Relaxed structures from a DFT study of interstitial Hf in HfSi2 (Cmcm)

They can include metastable forms and reference structures, such as a clean host or a free molecule. Learned potentials proposed many of the starting structures, and made any amorphous part.

A periodic cell (Hf37Si72), relaxed in r2SCAN:
109
Lattice="10.9682 0 0 -5.4841 7.2948 10.9243 5.4841 -7.2948 10.9243" pbc="T T T"
Si 5.52 -0.817 2.688
Si 9.121 -0.817 2.688
Hf -0.011 1.497 2.684
Hf 3.684 1.497 2.684
Hf 7.32 1.5 2.676
Si 1.836 -0.731 2.792
Hf 7.32 -1.605 4.509
Si 5.521 0.751 4.51
Si 9.12 0.751 4.51
Si 1.836 0.928 4.502
Hf 3.81 -1.509 4.588
Hf 10.83 -1.508 4.588
Si 12.804 -2.879 6.071
Si 3.945 -3.772 6.277
Si 10.696 -3.772 6.277
Si 7.32 -3.73 6.345
Si 1.836 -0.553 6.302
Hf -0.022 1.534 6.345
Hf 3.694 1.534 6.345
Hf 7.32 1.516 6.346
Si -1.826 3.606 6.335
Si 1.836 3.616 6.329
Si 5.499 3.606 6.335
Si 5.557 -0.773 6.356
Si 9.084 -0.773 6.356
Hf 3.662 -1.631 8.092
Hf 10.979 -1.631 8.092
Si 0 3.616 8.136
Si 3.672 3.616 8.136
Si 5.52 -3.731 8.184
Si 9.121 -3.731 8.184
Hf 7.32 -1.622 8.178
Si 5.503 0.727 8.172
Si 9.138 0.727 8.172
Si 1.836 0.807 8.17
Si 7.32 3.6 8.168
Si 12.805 -3.745 8.327
Si 1.836 -0.868 9.918
Hf 0.017 1.479 9.949
Hf 3.656 1.479 9.949
Si 1.836 3.591 9.902
Hf 5.495 -5.83 9.98
Hf 9.146 -5.83 9.98
Hf 12.805 -5.839 9.98
Si 3.689 -3.724 9.979
Si 7.32 -3.725 10.007
Si 10.952 -3.724 9.979
Si 5.48 -0.865 9.956
Si 9.161 -0.865 9.956
Hf 7.32 1.458 9.975
Si -1.827 3.579 9.983
Si 5.499 3.579 9.983
Si -3.648 6.413 10.007
Si -0.001 6.447 9.976
Si 3.674 6.447 9.976
Si 1.836 0.643 11.748
Si 0.066 3.57 11.721
Si 3.606 3.57 11.721
Si 7.32 -6.602 11.809
Si 10.978 -6.583 11.783
Si 14.631 -6.583 11.783
Si 5.503 -3.707 11.806
Si 9.138 -3.707 11.806
Si 12.804 -3.706 11.792
Hf 3.665 -1.622 11.771
Hf 7.32 -1.595 11.795
Hf 10.976 -1.622 11.771
Si 5.454 0.688 11.769
Si 9.187 0.688 11.769
Si 7.32 3.536 11.75
Hf -1.818 5.663 11.837
Hf 1.836 5.697 11.768
Hf 5.491 5.663 11.837
Hf 7.32 1.324 13.508
Si -1.49 3.442 13.511
Si 5.162 3.442 13.511
Si 1.836 3.565 13.549
Si 3.658 -3.705 13.614
Si 7.32 -3.702 13.619
Si 10.983 -3.705 13.613
Si 1.836 -0.908 13.595
Si 5.476 -0.842 13.62
Si 9.164 -0.843 13.62
Hf 0.09 1.398 13.581
Hf 3.582 1.398 13.581
Hf 7.32 4.067 14.427
Si 5.484 -3.683 15.435
Si 9.156 -3.683 15.435
Si 12.804 -3.693 15.432
Hf 3.66 -1.612 15.435
Hf 7.32 -1.599 15.436
Hf 10.981 -1.612 15.435
Si 1.836 0.635 15.436
Si 5.505 0.797 15.402
Si 9.135 0.797 15.402
Si 0.101 3.557 15.417
Si 3.571 3.557 15.417
Si 5.494 -0.794 17.231
Si 9.147 -0.794 17.231
Hf 7.32 1.567 17.24
Si 1.836 -0.876 17.275
Hf 0.05 1.426 17.254
Hf 3.622 1.426 17.254
Hf 3.668 -1.595 19.091
Hf 7.32 -1.576 19.064
Hf 10.973 -1.595 19.091
Si 1.836 0.683 19.102
Si 5.496 0.717 19.066
Si 9.145 0.717 19.066

A periodic cell (Hf37Si72), relaxed in r2SCAN:
109
Lattice="10.9682 0 0 -5.4841 7.2948 10.9243 5.4841 -7.2948 10.9243" pbc="T T T"
Si 1.849 -0.791 2.736
Si 9.13 -0.791 2.736
Si 5.49 -0.856 2.761
Hf 0.006 1.376 2.848
Hf 3.744 1.449 2.776
Hf 7.236 1.449 2.776
Hf 3.661 -1.571 4.585
Hf 7.318 -1.571 4.585
Hf 10.974 -1.544 4.561
Si 1.872 0.739 4.587
Si 5.49 0.695 4.608
Si 9.107 0.74 4.587
Si 10.974 -3.673 6.349
Si 3.637 -3.672 6.377
Si 7.342 -3.672 6.377
Si 1.846 -0.813 6.4
Si 5.49 -0.816 6.439
Si 9.133 -0.813 6.4
Hf 0.005 1.51 6.381
Hf 3.67 1.531 6.407
Hf 7.309 1.531 6.407
Si -1.815 3.631 6.374
Si 1.826 3.631 6.374
Si 5.49 3.643 6.454
Si 5.49 -3.693 8.03
Si 9.173 -3.679 8.172
Si 12.774 -3.679 8.172
Hf 10.974 -1.571 8.178
Si 1.823 0.779 8.184
Si 9.156 0.779 8.184
Si 5.49 0.858 8.187
Si 0.005 3.652 8.188
Si 3.654 3.668 8.22
Si 7.325 3.668 8.22
Hf 3.664 -1.579 8.264
Hf 7.315 -1.579 8.264
Hf 9.188 -5.817 10.027
Hf 12.76 -5.817 10.027
Hf 5.49 -5.676 10.041
Si 10.974 -3.679 10.011
Si 1.769 -0.721 10
Si 9.21 -0.721 10
Hf 0.006 1.567 10.01
Hf 3.631 1.586 10.011
Hf 7.348 1.586 10.011
Si -1.816 3.658 10.021
Si 1.827 3.658 10.021
Si 5.49 3.668 10.027
Si 0.006 6.471 10.005
Si -3.652 6.553 10.049
Si 3.663 6.553 10.049
Si 3.381 -3.72 10.079
Si 7.598 -3.72 10.079
Si 5.49 -0.501 10.055
Si 5.49 -2.827 10.285
Si 10.974 -6.608 11.845
Hf 10.974 -1.554 11.847
Hf 3.516 -1.457 11.768
Hf 7.464 -1.457 11.768
Si 1.805 0.803 11.846
Si 9.174 0.803 11.846
Si 0.006 3.654 11.849
Si 3.654 3.664 11.845
Si 7.325 3.664 11.845
Hf -1.818 5.734 11.846
Hf 1.829 5.734 11.846
Hf 5.49 5.748 11.844
Si 7.304 -6.446 11.878
Si 14.643 -6.446 11.878
Si 9.239 -3.686 11.864
Si 12.708 -3.686 11.864
Si 5.49 0.979 11.854
Hf 5.489 -3.176 12.854
Si 5.49 -0.679 13.564
Si 10.974 -3.678 13.731
Si 1.806 -0.765 13.669
Si 9.173 -0.765 13.669
Hf 3.642 1.548 13.673
Hf 7.337 1.548 13.673
Hf 0.005 1.552 13.68
Si -1.816 3.642 13.667
Si 1.827 3.642 13.667
Si 5.49 3.645 13.662
Si 3.331 -3.801 13.77
Si 7.648 -3.801 13.77
Hf 3.66 -1.58 15.444
Hf 7.319 -1.58 15.444
Si 5.49 -3.707 15.53
Hf 10.974 -1.546 15.513
Si 5.49 0.745 15.471
Si 1.832 0.764 15.497
Si 9.147 0.764 15.497
Si 0.005 3.641 15.488
Si 3.672 3.64 15.475
Si 7.307 3.64 15.475
Si 9.204 -3.673 15.56
Si 12.744 -3.673 15.56
Si 1.843 -0.797 17.305
Si 5.49 -0.83 17.273
Si 9.136 -0.797 17.305
Hf 0.006 1.507 17.301
Hf 3.664 1.517 17.301
Hf 7.315 1.517 17.301
Hf 3.658 -1.543 19.113
Hf 7.321 -1.543 19.113
Hf 10.974 -1.524 19.141
Si 5.49 0.735 19.103
Si 1.83 0.769 19.139
Si 9.149 0.769 19.139

A periodic cell (Hf37Si72), relaxed in r2SCAN:
109
Lattice="10.9682 0 0 -5.4841 7.2948 10.9243 5.4841 -7.2948 10.9243" pbc="T T T"
Si 5.484 -0.77 2.747
Si 9.14 -0.77 2.747
Si 1.828 -0.422 2.747
Hf -0.032 1.59 2.747
Hf 3.688 1.59 2.747
Hf 7.312 1.553 2.747
Hf 3.697 -1.551 4.618
Hf 7.312 -1.553 4.58
Hf 10.927 -1.55 4.618
Si 5.491 0.764 4.566
Si 9.132 0.764 4.566
Si 1.828 0.926 4.622
Si 7.312 -3.667 6.439
Si 1.828 -0.754 6.374
Si 5.484 -0.793 6.383
Si 9.14 -0.793 6.383
Hf 7.312 1.53 6.37
Hf -0.015 1.557 6.391
Hf 3.671 1.557 6.391
Si -1.837 3.639 6.368
Si 5.493 3.639 6.368
Si 1.828 3.655 6.372
Si 3.705 -3.679 6.462
Si 10.919 -3.679 6.462
Si 5.497 -3.646 8.246
Si 9.127 -3.646 8.246
Hf 3.659 -1.55 8.22
Hf 7.312 -1.545 8.219
Hf 10.965 -1.55 8.22
Si 5.472 0.746 8.19
Si 9.152 0.746 8.19
Si 1.828 0.768 8.198
Si 0.013 3.649 8.172
Si 3.642 3.649 8.172
Si 7.312 3.634 8.157
Si 12.796 -3.661 8.261
Hf 7.312 1.463 9.941
Hf 12.796 -5.765 10.048
Hf 5.469 -5.738 10.027
Hf 9.155 -5.738 10.027
Si 3.647 -3.656 10.05
Si 10.977 -3.656 10.05
Si 7.312 -3.64 10.046
Si 1.828 -0.81 10.017
Si 5.476 -0.789 10.03
Si 9.148 -0.789 10.03
Hf 0.016 1.514 9.998
Hf 3.639 1.514 9.998
Si -1.779 3.616 9.956
Si 1.828 3.628 9.979
Si 5.435 3.616 9.956
Si -3.656 6.54 10.044
Si 0 6.502 10.035
Si 3.656 6.502 10.035
Si 7.312 3.535 11.462
Si 7.312 -6.369 11.796
Si 1.828 0.729 11.825
Si 5.486 0.785 11.842
Si 9.138 0.785 11.842
Si 0.058 3.618 11.79
Si 3.598 3.618 11.79
Hf -1.787 5.744 11.8
Hf 1.828 5.741 11.838
Hf 5.442 5.744 11.8
Si 10.976 -6.53 11.852
Si 14.616 -6.53 11.852
Si 5.479 -3.623 11.852
Si 9.145 -3.623 11.852
Si 12.796 -3.637 11.857
Hf 3.659 -1.543 11.851
Hf 7.312 -1.534 11.852
Hf 10.964 -1.543 11.851
Si 3.645 -3.637 13.671
Si 7.312 -3.632 13.671
Si 10.979 -3.637 13.671
Si 1.828 -0.815 13.671
Si 5.489 -0.764 13.671
Si 9.135 -0.764 13.671
Hf 0.067 1.461 13.671
Hf 3.589 1.461 13.671
Hf 7.312 1.582 13.671
Si -1.442 3.543 13.671
Si 5.097 3.543 13.671
Si 1.828 3.615 13.671
Hf 7.312 4.46 13.671
Si 5.479 -3.623 15.49
Si 9.145 -3.623 15.49
Si 12.796 -3.637 15.485
Hf 3.66 -1.543 15.491
Hf 7.312 -1.534 15.491
Hf 10.964 -1.543 15.491
Si 1.828 0.729 15.517
Si 5.486 0.785 15.5
Si 9.138 0.785 15.5
Si 0.058 3.618 15.552
Si 3.598 3.618 15.552
Si 7.312 3.535 15.881
Si 1.828 -0.81 17.325
Si 5.476 -0.789 17.312
Si 9.148 -0.789 17.312
Hf 0.016 1.514 17.344
Hf 3.639 1.514 17.344
Hf 7.312 1.463 17.401
Hf 10.965 -1.55 19.122
Hf 3.659 -1.55 19.123
Hf 7.312 -1.545 19.124
Si 1.828 0.768 19.144
Si 5.472 0.746 19.153
Si 9.152 0.746 19.153

A periodic cell (Hf37Si72), relaxed in r2SCAN:
109
Lattice="10.9682 0 0 -5.4841 7.2948 10.9243 5.4841 -7.2948 10.9243" pbc="T T T"
Hf 0.004 1.34 2.454
Si 1.845 -0.773 2.714
Si 5.489 -0.8 2.689
Si 9.133 -0.773 2.714
Hf 3.666 1.52 2.689
Hf 7.312 1.52 2.689
Hf 10.973 -1.55 4.513
Hf 3.665 -1.549 4.52
Hf 7.314 -1.549 4.52
Si 5.489 0.741 4.508
Si 1.726 0.869 4.514
Si 9.252 0.868 4.514
Si 3.671 -3.648 6.335
Si 7.307 -3.648 6.335
Si 10.973 -3.628 6.338
Si 5.489 -0.802 6.344
Si 1.825 -0.734 6.319
Si 9.153 -0.734 6.32
Si -2.031 3.546 6.327
Si 2.041 3.546 6.327
Si 5.488 3.614 6.34
Hf 3.697 1.489 6.351
Hf 7.281 1.489 6.351
Hf 0.005 1.494 6.568
Si 5.489 -3.644 8.155
Si 9.138 -3.626 8.152
Si 12.808 -3.626 8.152
Hf 3.663 -1.545 8.154
Hf 7.315 -1.545 8.154
Hf 10.973 -1.536 8.166
Si 1.883 0.736 8.219
Si 5.489 0.749 8.176
Si 9.095 0.735 8.219
Si 3.688 3.622 8.199
Si 7.29 3.621 8.199
Si 0.006 3.569 8.457
Hf 5.489 -5.76 9.968
Hf 9.148 -5.748 9.971
Hf 12.798 -5.748 9.971
Si 3.66 -3.658 9.959
Si 7.317 -3.658 9.959
Si 10.973 -3.645 9.958
Si 1.84 -0.818 9.999
Si 5.489 -0.8 9.986
Si 9.137 -0.818 10
Hf 0.005 1.477 10.05
Hf 3.679 1.528 10.014
Hf 7.299 1.528 10.014
Si -1.855 3.622 10.034
Si 1.865 3.622 10.034
Si 5.489 3.632 10.017
Si -3.637 6.461 9.959
Si 0.005 6.538 9.968
Si 3.647 6.461 9.959
Si 7.378 -6.581 11.743
Si 14.567 -6.581 11.742
Si 10.973 -6.525 11.804
Si 5.489 -3.657 11.792
Si 9.158 -3.66 11.784
Si 12.788 -3.66 11.783
Hf 10.973 -1.555 11.813
Hf 3.659 -1.549 11.785
Hf 7.319 -1.549 11.786
Si 1.84 0.743 11.825
Si 5.489 0.73 11.832
Si 9.138 0.742 11.825
Si 0.005 3.636 11.832
Si 3.672 3.65 11.836
Si 7.306 3.65 11.836
Hf -1.815 5.736 11.803
Hf 1.825 5.736 11.804
Hf 5.489 5.755 11.795
Si 3.581 -3.636 13.532
Si 7.397 -3.637 13.532
Si 10.973 -3.676 13.587
Si 1.839 -0.817 13.632
Si 9.139 -0.818 13.632
Hf 0.005 1.529 13.632
Hf 3.648 1.544 13.616
Hf 7.33 1.544 13.616
Si -1.819 3.637 13.637
Si 1.828 3.636 13.637
Si 5.489 3.646 13.634
Si 5.489 -0.857 13.662
Hf 5.489 -4.042 15.282
Si 9.18 -3.675 15.425
Si 12.766 -3.675 15.425
Hf 10.973 -1.567 15.445
Si 1.837 0.744 15.443
Si 9.142 0.744 15.443
Si 5.489 0.884 15.381
Si 0.005 3.651 15.445
Si 3.652 3.663 15.441
Si 7.326 3.663 15.441
Hf 3.649 -1.536 15.49
Hf 7.328 -1.536 15.491
Si 5.489 -2.665 17.296
Si 1.821 -0.778 17.276
Si 9.157 -0.778 17.277
Si 5.489 -0.43 17.269
Hf 0.005 1.538 17.266
Hf 3.642 1.582 17.265
Hf 7.336 1.582 17.265
Hf 3.677 -1.571 19.081
Hf 7.301 -1.57 19.081
Hf 10.973 -1.567 19.091
Si 1.835 0.762 19.09
Si 9.143 0.762 19.09
Si 5.489 0.916 19.126

A periodic cell (Hf37Si72), relaxed in r2SCAN:
109
Lattice="10.9682 0 0 -5.4841 7.2948 10.9243 5.4841 -7.2948 10.9243" pbc="T T T"
Si 1.828 -0.669 2.624
Si 5.512 -0.755 2.729
Si 9.112 -0.755 2.729
Hf -0.02 1.559 2.732
Hf 3.675 1.559 2.732
Hf 7.312 1.562 2.74
Hf 3.657 -1.57 4.504
Hf 10.966 -1.57 4.504
Si 1.828 0.756 4.531
Hf 7.312 -1.535 4.573
Si 5.485 0.774 4.557
Si 9.138 0.774 4.557
Si 1.828 -0.819 6.333
Si 1.828 3.633 6.333
Si 3.649 -3.653 6.358
Si 10.975 -3.653 6.358
Si 7.312 -3.641 6.438
Si 5.474 -0.786 6.365
Si 9.149 -0.786 6.365
Hf 0.002 1.528 6.361
Hf 3.653 1.528 6.361
Hf 7.312 1.518 6.361
Si -1.804 3.633 6.361
Si 5.46 3.633 6.361
Si 7.312 3.612 8.014
Si 5.476 -3.616 8.204
Si 9.148 -3.616 8.204
Si 12.796 -3.633 8.172
Hf 3.66 -1.533 8.174
Hf 7.312 -1.513 8.201
Hf 10.964 -1.533 8.174
Si 1.828 0.746 8.163
Si 5.488 0.779 8.199
Si 9.136 0.779 8.199
Si 0.027 3.626 8.156
Si 3.629 3.626 8.156
Hf 5.454 -5.699 9.996
Hf 9.17 -5.699 9.996
Hf 12.796 -5.717 9.994
Si 3.649 -3.626 10.006
Si 7.312 -3.616 10.011
Si 10.974 -3.626 10.006
Si 1.828 -0.814 9.989
Si 5.485 -0.732 10.034
Si 9.138 -0.732 10.034
Hf 0.042 1.488 10.011
Hf 3.614 1.488 10.011
Hf 7.312 1.629 10.025
Si 1.828 3.627 9.995
Si 0.064 6.584 9.984
Si 3.592 6.584 9.984
Si -1.548 3.585 10.062
Si 5.204 3.585 10.063
Si 7.312 4.478 10.27
Si 10.996 -6.482 11.831
Si 14.596 -6.481 11.831
Si 7.312 -6.305 11.839
Si 5.476 -3.62 11.83
Si 9.148 -3.62 11.83
Si 12.796 -3.631 11.833
Hf 3.651 -1.55 11.83
Hf 7.312 -1.536 11.829
Hf 10.972 -1.55 11.83
Si 1.828 0.698 11.829
Si 0.093 3.619 11.848
Si 3.563 3.619 11.848
Hf -1.682 5.848 11.753
Hf 1.828 5.752 11.831
Hf 5.338 5.848 11.752
Si 5.497 0.859 11.863
Si 9.127 0.859 11.863
Hf 7.312 4.13 12.839
Si 7.312 -3.64 13.646
Si 5.468 -0.78 13.645
Si 9.156 -0.78 13.645
Si 3.649 -3.643 13.651
Si 10.974 -3.643 13.651
Si 1.828 -0.846 13.669
Hf 0.082 1.46 13.684
Hf 3.574 1.46 13.684
Si 1.828 3.627 13.716
Hf 7.312 1.387 13.757
Si -1.497 3.506 13.753
Si 5.153 3.505 13.754
Si 5.494 -3.645 15.459
Si 9.129 -3.645 15.459
Si 12.796 -3.644 15.473
Hf 3.656 -1.56 15.494
Hf 10.968 -1.56 15.494
Hf 7.312 -1.533 15.47
Si 1.828 0.705 15.517
Si 5.445 0.75 15.496
Si 9.179 0.75 15.496
Si 0.058 3.632 15.544
Si 3.598 3.632 15.544
Si 7.312 3.599 15.515
Si 1.828 -0.806 17.347
Si 5.471 -0.803 17.308
Si 9.152 -0.803 17.308
Hf 0.008 1.541 17.315
Hf 3.648 1.541 17.315
Hf 7.312 1.52 17.29
Hf 7.312 -1.56 19.087
Si 5.494 0.789 19.092
Si 9.13 0.79 19.092
Si 1.828 0.869 19.095
Hf 3.653 -1.569 19.172
Hf 10.971 -1.569 19.172
Si 1.828 -0.49 20.963

A periodic cell (Hf37Si72), relaxed in r2SCAN:
109
Lattice="10.9682 0 0 -5.4841 7.2948 10.9243 5.4841 -7.2948 10.9243" pbc="T T T"
Si 1.831 -0.83 2.685
Si 5.528 -0.829 2.734
Si 9.155 -0.787 2.736
Hf 0 1.544 2.749
Hf 7.335 1.517 2.741
Hf 3.751 1.292 2.884
Hf 3.676 -1.575 4.559
Hf 7.336 -1.569 4.565
Hf 10.961 -1.575 4.551
Si 1.808 0.538 4.58
Si 5.569 0.706 4.604
Si 9.146 0.765 4.558
Si 3.66 -3.679 6.325
Si 10.989 -3.677 6.35
Hf 3.645 1.544 6.344
Si 7.295 -3.665 6.364
Si 1.81 -0.89 6.41
Si 5.503 -0.82 6.4
Si 9.147 -0.767 6.388
Hf 0.016 1.568 6.351
Hf 7.321 1.554 6.386
Si -1.875 3.665 6.419
Si 5.539 3.653 6.431
Si 1.831 3.67 6.521
Si 9.137 -3.672 8.04
Si 5.43 -3.657 8.13
Si 12.844 -3.669 8.142
Hf 3.647 -1.558 8.175
Hf 10.953 -1.571 8.209
Hf 7.324 -1.548 8.217
Si 1.821 0.763 8.173
Si 5.465 0.817 8.161
Si 9.158 0.886 8.15
Si -0.021 3.674 8.211
Si 3.672 3.661 8.197
Si 7.308 3.675 8.236
Hf 5.463 -5.77 10.025
Hf 12.841 -5.803 10.016
Hf 9.146 -5.676 9.995
Si 3.678 -3.658 10.018
Si 11.249 -3.72 9.976
Si 7.021 -3.646 10.008
Si 1.823 -0.77 10.003
Si 5.399 -0.709 9.957
Si 9.16 -0.543 9.982
Hf 0.007 1.572 10.009
Hf 3.631 1.565 9.996
Hf 7.292 1.57 10.002
Si -1.832 3.659 10.033
Si 1.823 3.657 10.018
Si 5.484 3.653 10.028
Si -0.004 6.54 10.019
Si 3.662 6.507 10.013
Si -3.649 6.581 10.054
Si 9.157 -2.91 10.395
Hf 7.217 -1.295 11.677
Si 10.964 -6.499 11.849
Si 14.639 -6.53 11.848
Si 12.824 -3.66 11.843
Hf 3.633 -1.522 11.82
Hf 10.968 -1.548 11.812
Si 1.813 0.784 11.825
Si 5.439 0.825 11.827
Si 0.01 3.66 11.837
Si 3.651 3.656 11.837
Si 7.309 3.653 11.836
Hf -1.816 5.749 11.83
Hf 5.478 5.742 11.829
Hf 1.841 5.75 11.832
Si 7.395 -6.401 11.889
Si 5.498 -3.575 11.935
Si 9.138 0.828 11.875
Hf 8.229 -3.645 12.748
Si 10.956 -3.724 13.551
Si 3.628 -3.639 13.642
Si 9.056 -0.893 13.596
Si 1.813 -0.768 13.637
Si 5.488 -0.8 13.637
Si -1.825 3.639 13.649
Si 1.833 3.635 13.648
Si 5.473 3.631 13.648
Hf 0.005 1.549 13.656
Hf 3.643 1.541 13.653
Hf 7.3 1.542 13.655
Si 7.294 -4.389 15.094
Si 9.132 0.711 15.431
Si 9.43 -3.654 15.479
Si 5.202 -3.578 15.509
Si 12.774 -3.641 15.467
Hf 7.306 -1.621 15.491
Hf 3.611 -1.495 15.469
Hf 10.989 -1.528 15.46
Si 1.822 0.784 15.472
Si 5.488 0.751 15.466
Si 0 3.638 15.457
Si 3.661 3.634 15.466
Si 7.316 3.632 15.452
Si 1.815 -0.761 17.303
Si 5.479 -0.786 17.293
Si 9.139 -0.798 17.281
Hf -0.006 1.528 17.282
Hf 3.66 1.521 17.285
Hf 7.32 1.517 17.278
Hf 3.647 -1.521 19.132
Hf 7.308 -1.524 19.125
Hf 10.975 -1.532 19.127
Si 1.829 0.795 19.129
Si 5.489 0.782 19.116
Si 9.153 0.758 19.106

A periodic cell (Hf37Si72), relaxed in r2SCAN:
109
Lattice="10.9682 0 0 -5.4841 7.2948 10.9243 5.4841 -7.2948 10.9243" pbc="T T T"
Si 9.118 0.388 0.901
Si 1.836 -0.747 2.72
Hf 3.663 1.545 2.724
Hf -0.037 1.571 2.675
Hf 7.338 1.551 2.709
Si 9.137 -0.943 2.788
Si 5.489 -0.786 2.752
Si 9.151 0.744 4.524
Si 1.819 0.802 4.528
Si 5.491 0.787 4.55
Hf 7.3 -1.556 4.582
Hf 3.658 -1.534 4.568
Hf 10.991 -1.543 4.554
Si 10.966 -3.658 6.311
Hf -0.001 1.548 6.344
Si 7.326 -3.664 6.375
Si 3.655 -3.648 6.379
Si 1.834 -0.757 6.366
Si 5.492 -0.777 6.392
Si 9.135 -0.782 6.373
Hf 3.66 1.526 6.366
Hf 7.319 1.533 6.355
Si -1.824 3.648 6.36
Si 1.844 3.635 6.363
Si 5.475 3.625 6.372
Si 9.189 -3.66 8.129
Si 12.714 -3.648 8.12
Si 5.498 -3.672 8.214
Hf 7.31 -1.57 8.239
Hf 3.662 -1.526 8.216
Hf 10.967 -1.542 8.159
Si 1.822 0.81 8.17
Si 5.497 0.772 8.204
Si 9.148 0.809 8.164
Si -0.005 3.65 8.178
Si 3.665 3.631 8.188
Si 7.319 3.638 8.186
Si 3.481 -3.672 9.753
Si 7.562 -3.813 9.88
Hf 5.428 -5.907 9.978
Hf 9.218 -5.813 9.998
Hf 12.79 -5.777 10.03
Si 10.95 -3.654 9.979
Si 1.777 -0.725 9.981
Si 9.185 -0.71 9.979
Hf 3.654 1.538 10.015
Hf 7.326 1.544 10.014
Hf 0.003 1.563 9.995
Si -1.823 3.645 10.007
Si 1.824 3.626 10.004
Si 5.494 3.622 10.011
Si 3.649 6.339 9.951
Si -3.641 6.507 10.014
Si 0.009 6.479 10.007
Si 5.492 -0.686 10.107
Hf 5.581 -3.118 11.169
Si 7.317 -6.47 11.809
Si 3.693 -4.668 11.814
Hf 10.935 -1.502 11.839
Si 1.8 0.808 11.839
Si 9.183 0.833 11.847
Si -0.011 3.644 11.834
Si 3.659 3.624 11.841
Si 7.332 3.644 11.843
Hf -1.817 5.743 11.84
Hf 1.808 5.696 11.84
Hf 5.506 5.701 11.84
Si 10.976 -6.559 11.85
Si 9.146 -3.643 11.86
Si 12.544 -3.592 11.862
Hf 3.445 -1.466 11.867
Hf 7.53 -1.348 11.893
Si 5.495 0.867 11.887
Si 7.247 -3.592 13.535
Si 5.482 -0.889 13.577
Si 10.942 -3.654 13.701
Si 1.764 -0.703 13.702
Si 9.212 -0.695 13.716
Hf 3.646 1.541 13.672
Hf 0.004 1.573 13.686
Hf 7.335 1.554 13.679
Si 1.826 3.63 13.669
Si 5.496 3.63 13.662
Si -1.825 3.655 13.668
Si 3.711 -3.506 13.795
Si 5.493 0.738 15.445
Si 5.517 -3.622 15.472
Si 9.111 -3.648 15.468
Si 12.789 -3.642 15.484
Hf 3.637 -1.492 15.493
Hf 7.333 -1.533 15.464
Hf 10.975 -1.548 15.519
Si 1.814 0.813 15.514
Si 9.161 0.809 15.521
Si 3.652 3.644 15.467
Si -0.005 3.657 15.503
Si 7.329 3.654 15.468
Si 1.831 -0.763 17.312
Si 5.492 -0.786 17.28
Si 9.137 -0.804 17.297
Hf -0.002 1.543 17.336
Hf 3.682 1.53 17.283
Hf 7.302 1.539 17.285
Hf 3.657 -1.552 19.109
Hf 7.301 -1.577 19.09
Hf 10.988 -1.563 19.11
Si 5.504 0.739 19.103
Si 9.105 0.72 19.116
Si 1.856 0.788 19.131

A periodic cell (Hf37Si72), relaxed in r2SCAN:
109
Lattice="10.9682 0 0 -5.4841 7.2948 10.9243 5.4841 -7.2948 10.9243" pbc="T T T"
Si 5.483 -0.752 2.739
Si 9.087 -0.742 2.725
Hf -0.026 1.553 2.731
Hf 3.667 1.558 2.737
Hf 7.301 1.554 2.724
Si 1.826 -0.626 2.82
Hf 7.276 -1.515 4.566
Hf 10.826 -1.421 4.578
Si 5.499 0.813 4.563
Si 9.099 0.804 4.569
Si 1.823 0.981 4.566
Hf 3.764 -1.432 4.665
Si 12.475 -2.899 6.166
Si 3.805 -3.676 6.339
Si 7.314 -3.658 6.424
Si 9.097 -0.772 6.404
Si 5.529 -0.715 6.416
Si 1.828 -0.53 6.357
Hf -0.032 1.577 6.397
Hf 3.681 1.592 6.398
Hf 7.304 1.564 6.398
Si -1.846 3.645 6.39
Si 1.825 3.66 6.384
Si 5.49 3.66 6.387
Si 5.481 -3.658 8.228
Si 9.163 -3.65 8.172
Hf 3.655 -1.553 8.174
Hf 7.303 -1.55 8.23
Hf 10.996 -1.535 8.165
Si 5.491 0.791 8.228
Si 9.126 0.761 8.215
Si 1.825 0.859 8.216
Si 7.305 3.648 8.219
Si -0.019 3.66 8.185
Si 3.664 3.668 8.187
Si 12.802 -3.684 8.353
Hf 5.484 -5.769 10.022
Hf 9.141 -5.767 10.022
Hf 12.791 -5.782 10.02
Si 3.683 -3.666 10.028
Si 7.349 -3.665 9.996
Si 10.946 -3.659 10
Si 1.822 -0.794 9.98
Si 5.473 -0.809 10.012
Si 9.148 -0.801 10.017
Hf 0.001 1.525 10.001
Hf 3.645 1.534 10.005
Hf 7.305 1.509 10.03
Si -1.841 3.627 10.028
Si 1.817 3.641 9.951
Si 5.488 3.636 10.035
Si -0.02 6.518 10.017
Si 3.662 6.499 10.031
Si -3.663 6.498 10.051
Si 3.563 3.634 11.744
Si 7.315 -6.511 11.846
Si 10.961 -6.523 11.831
Si 14.617 -6.513 11.826
Si 5.495 -3.656 11.841
Si 9.126 -3.65 11.847
Si 12.786 -3.653 11.834
Hf 3.642 -1.572 11.813
Hf 10.964 -1.563 11.824
Hf 7.317 -1.55 11.833
Si 1.83 0.714 11.807
Si 5.447 0.735 11.833
Si 9.156 0.765 11.841
Si 0.044 3.626 11.76
Si 7.301 3.587 11.788
Hf 1.81 5.753 11.816
Hf -1.839 5.712 11.884
Hf 5.476 5.734 11.881
Si 5.15 3.553 13.501
Si 5.463 -0.898 13.623
Hf 7.259 1.399 13.624
Hf 0.08 1.456 13.638
Hf 3.594 1.471 13.642
Si -1.487 3.49 13.564
Si 1.805 3.623 13.597
Si 3.643 -3.66 13.652
Si 7.313 -3.655 13.659
Si 10.97 -3.649 13.661
Si 1.826 -0.837 13.652
Si 9.144 -0.797 13.661
Hf 7.34 4.191 14.422
Si 5.471 -3.646 15.484
Si 9.147 -3.63 15.485
Si 12.785 -3.647 15.477
Hf 3.64 -1.581 15.485
Hf 7.313 -1.572 15.487
Hf 10.973 -1.553 15.487
Si 5.462 0.55 15.461
Si 1.83 0.714 15.492
Si 9.147 0.803 15.454
Si 0.051 3.632 15.505
Si 3.407 3.671 15.473
Si 5.554 2.916 15.867
Si 1.833 -0.787 17.324
Si 5.476 -0.841 17.338
Si 9.144 -0.761 17.292
Hf 0.023 1.513 17.309
Hf 3.645 1.522 17.272
Hf 7.341 1.54 17.278
Hf 3.643 -1.544 19.149
Hf 7.317 -1.535 19.13
Hf 10.97 -1.539 19.144
Si 1.833 0.779 19.14
Si 5.486 0.803 19.097
Si 9.145 0.765 19.125
